Relaxed surfaces of BaSr3Tc2Ti2O12 (P4/mmm)

Miller indices refer to the conventional cell with roughly a = 11.2 Å, c = 3.9 Å. A slab's termination, or an adsorbate's site, needn't be the most stable one. Unless it was free, the lattice is the bulk crystal's, which may come from another functional.

A (110) slab (8 Ba, 96 O, 24 Sr, 16 Tc and 16 Ti atoms), relaxed in r2SCAN with the first 80 atoms held:
160
Lattice="7.8957 0 0 0 15.8191 0 0 0 29.6916" pbc="T T F"
Sr 1.974 0 11.906
Sr 5.922 0 11.906
O 0 1.976 11.906
O 3.948 1.976 11.906
Sr 1.974 4.006 11.906
Sr 5.922 4.006 11.906
O 0 5.955 11.906
O 3.948 5.955 11.906
Sr 1.974 7.91 11.906
Sr 5.922 7.91 11.906
O 0 9.864 11.906
O 3.948 9.864 11.906
Sr 1.974 11.813 11.906
Sr 5.922 11.813 11.906
O 0 13.843 11.906
O 3.948 13.843 11.906
O 0 3.99 13.833
O 3.948 3.99 13.833
O 1.974 5.979 13.837
O 5.922 5.979 13.837
O 1.974 9.84 13.837
O 5.922 9.84 13.837
O 0 11.83 13.833
O 3.948 11.83 13.833
O 0 0 13.882
O 3.948 0 13.882
Tc 0 1.974 13.88
O 1.974 1.961 13.867
Tc 3.948 1.974 13.88
O 5.922 1.961 13.867
Ti 0 5.96 13.856
Ti 3.948 5.96 13.856
O 0 7.91 13.861
O 3.948 7.91 13.861
Ti 0 9.859 13.856
Ti 3.948 9.859 13.856
Tc 0 13.845 13.88
Tc 3.948 13.845 13.88
O 1.974 13.858 13.867
O 5.922 13.858 13.867
O 0 5.983 15.826
O 3.948 5.983 15.826
Sr 1.974 7.91 15.81
Sr 5.922 7.91 15.81
O 0 9.836 15.826
O 3.948 9.836 15.826
Sr 1.974 0 15.913
Sr 5.922 0 15.913
O 0 1.926 15.896
O 3.948 1.926 15.896
Ba 1.974 3.955 15.861
Ba 5.922 3.955 15.861
Ba 1.974 11.864 15.861
Ba 5.922 11.864 15.861
O 0 13.893 15.896
O 3.948 13.893 15.896
Tc 0 5.936 17.842
Tc 3.948 5.936 17.842
O 0 7.91 17.84
O 3.948 7.91 17.84
Tc 0 9.883 17.842
Tc 3.948 9.883 17.842
O 0 0 17.862
O 3.948 0 17.862
Ti 0 1.95 17.866
O 1.974 1.931 17.885
Ti 3.948 1.95 17.866
O 5.922 1.931 17.885
O 0 3.92 17.89
O 3.948 3.92 17.89
O 1.974 5.949 17.855
O 5.922 5.949 17.855
O 1.974 9.87 17.855
O 5.922 9.87 17.855
O 0 11.899 17.89
O 3.948 11.899 17.89
Ti 0 13.869 17.866
O 1.974 13.888 17.885
Ti 3.948 13.869 17.866
O 5.922 13.888 17.885
O 0 1.925 7.893
O 3.948 1.925 7.893
O 0 13.894 7.893
O 3.948 13.894 7.893
Ba 1.974 3.969 7.975
Ba 5.922 3.969 7.975
O 0 6.04 7.985
O 3.948 6.04 7.985
O 0 9.779 7.985
O 3.948 9.779 7.985
Ba 1.974 11.851 7.975
Ba 5.922 11.851 7.975
Sr 1.974 0 8.174
Sr 5.922 0 8.174
Sr 1.974 7.91 8.22
Sr 5.922 7.91 8.22
O 0 0 9.925
O 3.948 0 9.925
Tc 0 1.988 9.894
O 1.974 1.98 9.906
Tc 3.948 1.988 9.894
O 5.922 1.98 9.906
O 0 3.994 9.897
O 3.948 3.994 9.897
Ti 0 5.957 9.896
O 1.974 5.958 9.943
Ti 3.948 5.957 9.896
O 5.922 5.958 9.943
Ti 0 9.862 9.896
O 1.974 9.861 9.943
Ti 3.948 9.862 9.896
O 5.922 9.861 9.943
O 0 11.825 9.897
O 3.948 11.825 9.897
Tc 0 13.831 9.894
O 1.974 13.839 9.906
Tc 3.948 13.831 9.894
O 5.922 13.839 9.906
O 0 7.91 9.976
O 3.948 7.91 9.976
O 0 1.953 19.823
O 3.948 1.953 19.823
O 0 5.92 19.836
O 3.948 5.92 19.836
O 0 9.899 19.836
O 3.948 9.899 19.836
O 0 13.867 19.823
O 3.948 13.867 19.823
Sr 1.974 0 19.936
Sr 5.922 0 19.936
Sr 1.974 3.912 19.954
Sr 5.922 3.912 19.954
Sr 1.974 7.91 19.98
Sr 5.922 7.91 19.98
Sr 1.974 11.908 19.954
Sr 5.922 11.908 19.954
O 0 0 21.74
O 3.948 0 21.74
Ti 0 1.952 21.653
O 1.974 1.956 21.725
Ti 3.948 1.952 21.653
O 5.922 1.956 21.725
O 0 3.902 21.73
O 3.948 3.902 21.73
Tc 0 5.907 21.721
Tc 3.948 5.907 21.721
Tc 0 9.912 21.721
Tc 3.948 9.912 21.721
O 0 11.917 21.73
O 3.948 11.917 21.73
Ti 0 13.868 21.653
O 1.974 13.863 21.725
Ti 3.948 13.868 21.653
O 5.922 13.863 21.725
O 1.974 5.906 21.771
O 5.922 5.906 21.771
O 0 7.91 21.756
O 3.948 7.91 21.756
O 1.974 9.913 21.771
O 5.922 9.913 21.771

A (110) slab (8 Ba, 96 O, 24 Sr, 16 Tc and 16 Ti atoms), relaxed in r2SCAN:
160
Lattice="7.8957 0 0 0 15.8191 0 0 0 31.6191" pbc="T T F"
O 0 6.06 7.95
O 3.948 6.06 7.95
Ba 1.974 4.227 7.983
Ba 5.922 4.227 7.983
O 0 9.514 7.97
O 3.948 9.514 7.97
Sr 1.974 8.059 8.126
Sr 5.922 8.059 8.126
O 0 3.89 9.601
O 3.948 3.89 9.601
O 1.974 1.968 9.725
O 5.922 1.968 9.725
Ti 0 10.004 9.668
Ti 3.948 10.004 9.668
O 0 11.856 9.836
O 3.948 11.856 9.836
Tc 0 1.897 9.941
Tc 3.948 1.897 9.941
O 1.974 5.915 9.919
O 5.922 5.915 9.919
Ti 0 6.064 9.873
Ti 3.948 6.064 9.873
O 1.974 13.825 9.905
O 5.922 13.825 9.905
O 1.974 9.786 9.957
O 5.922 9.786 9.957
Tc 0 13.812 9.969
Tc 3.948 13.812 9.969
O 0 15.788 10.023
O 3.948 15.788 10.023
O 0 7.863 10.068
O 3.948 7.863 10.068
Sr 1.974 11.753 11.706
Sr 5.922 11.753 11.706
O 0 2.22 11.788
O 3.948 2.22 11.788
Sr 1.974 8.006 11.85
Sr 5.922 8.006 11.85
O 0 13.679 11.841
O 3.948 13.679 11.841
Sr 1.974 15.742 11.835
Sr 5.922 15.742 11.835
Sr 1.974 4.049 11.883
Sr 5.922 4.049 11.883
O 0 5.763 11.854
O 3.948 5.763 11.854
O 0 9.97 11.907
O 3.948 9.97 11.907
O 0 15.813 13.606
O 3.948 15.813 13.606
O 0 7.888 13.716
O 3.948 7.888 13.716
Ti 0 9.896 13.732
Ti 3.948 9.896 13.732
Tc 0 1.969 13.821
O 1.974 1.955 13.752
Tc 3.948 1.969 13.821
O 5.922 1.955 13.752
Ti 0 5.969 13.766
O 1.974 5.969 13.785
Ti 3.948 5.969 13.766
O 5.922 5.969 13.785
O 1.974 9.823 13.834
O 5.922 9.823 13.834
O 1.974 13.862 13.805
O 5.922 13.862 13.805
O 0 3.978 13.885
O 3.948 3.978 13.885
O 0 11.83 13.903
O 3.948 11.83 13.903
Tc 0 13.838 13.852
Tc 3.948 13.838 13.852
Sr 1.974 7.925 15.716
Sr 5.922 7.925 15.716
O 0 1.809 15.77
O 3.948 1.809 15.77
Ba 1.974 3.939 15.805
Ba 5.922 3.939 15.805
O 0 6.079 15.801
O 3.948 6.079 15.801
O 0 9.718 15.849
O 3.948 9.718 15.849
Ba 1.974 11.849 15.814
Ba 5.922 11.849 15.814
O 0 13.989 15.818
O 3.948 13.989 15.818
Sr 1.974 0.015 15.903
Sr 5.922 0.015 15.903
O 0 3.921 17.716
O 3.948 3.921 17.716
O 0 11.888 17.734
O 3.948 11.888 17.734
O 1.974 1.913 17.785
O 5.922 1.913 17.785
Tc 0 5.928 17.768
Tc 3.948 5.928 17.768
O 1.974 5.952 17.814
O 5.922 5.952 17.814
Tc 0 9.879 17.798
Tc 3.948 9.879 17.798
O 1.974 13.878 17.834
O 5.922 13.878 17.834
Ti 0 1.987 17.887
Ti 3.948 1.987 17.887
O 1.974 9.865 17.867
O 5.922 9.865 17.867
Ti 0 13.878 17.853
Ti 3.948 13.878 17.853
O 0 15.798 17.903
O 3.948 15.798 17.903
O 0 7.903 18.013
O 3.948 7.903 18.013
O 0 2.06 19.712
O 3.948 2.06 19.712
Sr 1.974 11.959 19.736
Sr 5.922 11.959 19.736
Sr 1.974 0.097 19.769
Sr 5.922 0.097 19.769
O 0 5.769 19.778
O 3.948 5.769 19.778
Sr 1.974 7.833 19.784
Sr 5.922 7.833 19.784
O 0 10.129 19.831
O 3.948 10.129 19.831
O 0 13.673 19.765
O 3.948 13.673 19.765
Sr 1.974 3.843 19.913
Sr 5.922 3.843 19.913
Tc 0 5.903 21.65
Tc 3.948 5.903 21.65
O 0 7.878 21.596
O 3.948 7.878 21.596
O 0 15.773 21.551
O 3.948 15.773 21.551
O 1.974 1.876 21.662
O 5.922 1.876 21.662
O 1.974 5.916 21.714
O 5.922 5.916 21.714
Tc 0 9.807 21.678
Tc 3.948 9.807 21.678
O 1.974 13.825 21.7
O 5.922 13.825 21.7
Ti 0 13.974 21.746
Ti 3.948 13.974 21.746
O 0 3.946 21.783
O 3.948 3.946 21.783
O 1.974 9.877 21.894
O 5.922 9.877 21.894
Ti 0 2.094 21.951
Ti 3.948 2.094 21.951
O 0 11.8 22.018
O 3.948 11.8 22.018
Sr 1.974 0.15 23.493
Sr 5.922 0.15 23.493
O 0 1.604 23.649
O 3.948 1.604 23.649
Ba 1.974 12.136 23.636
Ba 5.922 12.136 23.636
O 0 13.969 23.669
O 3.948 13.969 23.669

A (111) slab (8 Ba, 96 O, 24 Sr, 16 Tc and 16 Ti atoms), relaxed in r2SCAN with the first 72 atoms held:
160
Lattice="11.862 0 0 1.3139 11.789 0 0 0 29.9292" pbc="T T F"
O 1.317 1.179 12.315
Tc 11.862 2.648 12.314
O 5.931 2.716 12.336
O 10.486 4.122 12.293
O 3.356 5.594 12.336
Ti 9.188 5.605 12.303
O 7.891 7.06 12.305
Ti 6.588 8.511 12.303
O 12.519 8.57 12.323
O 5.259 9.965 12.293
Tc 3.946 11.496 12.314
O 9.904 11.493 12.323
O 3.945 0.945 13.214
Sr 8.534 2.398 13.198
O 1.376 3.816 13.214
Sr 5.931 5.307 13.198
O 10.486 6.798 13.183
Sr 3.328 8.215 13.198
O 7.917 9.669 13.183
Sr 12.519 11.201 13.198
O 6.603 0.648 14.104
O 11.205 2.043 14.074
Ti 5.274 2.102 14.094
O 3.971 3.553 14.092
Ti 2.674 5.009 14.094
O 8.506 5.02 14.061
O 1.376 6.491 14.104
O 5.931 7.898 14.061
Tc 11.862 7.965 14.083
O 10.545 9.435 14.082
O 3.272 10.91 14.074
Tc 9.23 10.907 14.083
Sr 8.534 7.635 14.942
O 9.231 0.297 14.965
Sr 2.015 1.802 14.988
O 6.577 3.263 14.965
Ba 11.205 4.719 14.965
O 3.971 6.175 14.965
O 1.317 9.141 14.965
Ba 5.931 10.613 14.965
O 0.003 0.003 15.847
Tc 10.548 1.473 15.846
O 9.172 2.947 15.825
Ti 7.874 4.429 15.835
O 6.577 5.885 15.837
Ti 5.274 7.335 15.835
O 3.945 8.79 15.825
Tc 2.632 10.32 15.846
O 4.617 1.54 15.868
O 2.042 4.418 15.868
O 11.205 7.395 15.855
O 8.59 10.317 15.855
Sr 7.22 1.222 16.731
O 11.924 2.64 16.746
Sr 4.617 4.131 16.731
O 9.172 5.622 16.715
Sr 2.015 7.04 16.731
O 6.603 8.493 16.715
Sr 11.205 10.026 16.731
O 3.945 11.558 16.746
Ti 3.96 0.927 17.626
O 9.891 0.867 17.606
O 2.657 2.377 17.624
Ti 1.36 3.833 17.626
O 7.192 3.844 17.593
O 11.924 5.315 17.637
O 4.617 6.722 17.593
Tc 10.548 6.79 17.615
O 9.231 8.259 17.615
O 1.958 9.734 17.606
Tc 7.916 9.731 17.615
O 6.603 11.262 17.637
O 7.314 10.425 7.787
O 4.164 11.677 7.838
O 11.831 2.736 7.937
Ba 7.186 1.021 7.974
O 2.74 2.763 8.241
Sr 4.653 4.356 8.224
O 9.076 7.818 8.342
O 9.649 0.991 8.736
O 11.533 5.329 8.677
Tc 1.149 3.847 8.758
O 7.165 3.843 8.786
Sr 0.157 0.367 8.867
Tc 3.471 1.114 8.865
O 4.859 6.764 8.911
Ti 8.245 9.472 8.876
O 2.117 9.823 8.859
Ti 10.598 6.885 9.008
O 5.067 2.112 9.523
Sr 4.459 9.378 9.489
Sr 9.853 3.4 9.59
O 2.721 5.062 9.645
O 11.722 8.057 9.693
O 9.293 10.733 9.669
Sr 7.157 6.421 9.824
O 7.214 8.996 10.341
Ti 3.925 6.305 10.44
O 3.45 0.179 10.522
Tc 9.247 0.315 10.509
O 7.781 1.741 10.511
Ti 6.612 3.32 10.5
O 9.76 6.261 10.5
Tc 1.379 9.243 10.481
O 0.78 3.336 10.56
O 5.288 4.682 10.593
O 2.733 7.732 10.591
O 11.957 10.74 10.578
O 10.467 1.602 11.364
O 7.921 4.424 11.389
Ba 0.762 5.941 11.431
Ba 5.922 0.03 11.463
O 5.341 7.347 11.495
O 2.68 10.272 11.485
Sr 3.338 3.118 11.569
Sr 10.013 8.915 11.611
Sr 7.102 6.398 18.289
O 11.88 8.068 18.319
O 9.255 10.936 18.38
Sr 0.603 0.462 18.497
Ba 9.882 3.465 18.453
O 2.676 4.927 18.462
Ba 4.494 9.374 18.455
O 5.208 2.079 18.552
O 3.259 0.281 19.339
O 2.526 7.484 19.348
Tc 9.168 0.27 19.446
O 7.82 1.813 19.392
O 0.653 3.227 19.375
Ti 6.425 3.175 19.436
O 5.41 4.79 19.36
O 11.804 10.58 19.408
Ti 3.79 6.099 19.452
Tc 1.256 9.058 19.528
O 10.193 6.444 19.627
O 7.528 9.389 19.592
Sr 9.975 9.045 20.232
O 2.574 10.17 20.214
Sr 5.816 0.077 20.301
O 10.375 1.531 20.452
Sr 3.231 2.825 20.502
Sr 0.83 5.724 20.589
O 5.088 7.222 20.601
O 7.762 4.326 20.799
Tc 9.098 5.561 20.825
O 7.782 6.978 20.786
Tc 6.426 8.467 20.811
O 12.319 8.29 20.946
O 1.248 1.056 20.958
Ti 12.002 2.546 21.008
O 3.345 5.283 21.021
O 5.311 10.007 21.024
Ti 4.022 11.525 21.023
O 5.837 2.73 21.134
O 10.384 4.211 21.147
O 9.556 11.492 21.073
Sr 5.645 5.199 21.787
O 3.783 0.739 21.916
Ba 8.465 2.093 22.011
O 1.048 3.617 22.023

A (100) slab (4 Ba, 48 O, 12 Sr, 8 Tc and 8 Ti atoms, net moment 0.2 μB), relaxed in r2SCAN with the first 32 atoms held:
80
Lattice="7.8957 0 0 -3.9478 11.1858 0 0 0 26.9858" pbc="T T F"
Ba 1.974 0 12.034
Ba 5.922 0 12.034
Ti 0 2.835 12.034
Ti 3.948 2.835 12.034
O 1.974 2.862 12.034
O 5.922 2.862 12.034
Sr -1.974 5.593 12.034
Sr 1.974 5.593 12.034
O -1.974 8.324 12.034
O 1.974 8.324 12.034
Ti 0 8.35 12.034
Ti 3.948 8.35 12.034
O 0 1.459 13.444
O 3.948 1.459 13.444
O 0 4.211 13.416
O 3.948 4.211 13.416
O 0 6.975 13.416
O 3.948 6.975 13.416
O 0 9.727 13.444
O 3.948 9.727 13.444
Tc 0 0 14.836
Tc 3.948 0 14.836
Sr 1.974 2.833 14.794
Sr 5.922 2.833 14.794
O -1.974 5.593 14.765
Ti 0 5.593 14.792
O 1.974 5.593 14.765
Ti 3.948 5.593 14.792
Sr -1.974 8.353 14.794
Sr 1.974 8.353 14.794
O 1.974 0 14.854
O 5.922 0 14.854
O 0 7.201 8.195
O 3.948 7.165 8.18
O -1.958 11.167 8.995
O 1.958 11.167 8.995
O 1.971 5.387 9.142
O 5.925 5.387 9.142
Tc 3.948 11.173 9.071
Tc 3.948 0.019 9.158
Sr -1.993 8.376 9.197
Sr 1.993 8.376 9.197
Ti 0 5.81 9.264
Ti 3.948 5.791 9.261
Sr 1.952 2.838 9.53
Sr 5.943 2.838 9.53
O 3.948 4.027 10.483
O 0 4.059 10.494
O 0 9.544 10.467
O 3.948 9.552 10.5
O 0 1.446 10.635
O 3.948 1.422 10.59
O 0 6.797 10.78
O 3.948 6.789 10.773
O 0 9.641 16.046
O 3.948 9.643 16.047
O 0 4.136 16.075
O 3.948 4.127 16.064
O 0 1.408 16.211
O 3.948 1.39 16.201
O 0 6.932 16.201
O 3.948 6.928 16.203
O 1.951 2.718 17.551
O 5.944 2.718 17.551
Ba 1.983 5.548 17.58
Ba 5.913 5.548 17.58
O -1.974 8.411 17.602
O 1.974 8.411 17.602
Tc 0 8.565 17.581
Tc 3.948 8.57 17.583
Tc 0 2.726 17.704
Tc 3.948 2.73 17.711
Sr 1.984 0.017 18.248
Sr 5.912 0.017 18.248
O 0 4.184 18.699
O 3.948 4.221 18.71
O 0 1.378 18.881
O 3.948 1.392 18.903
O 0 9.749 18.948
O 3.948 9.759 18.944
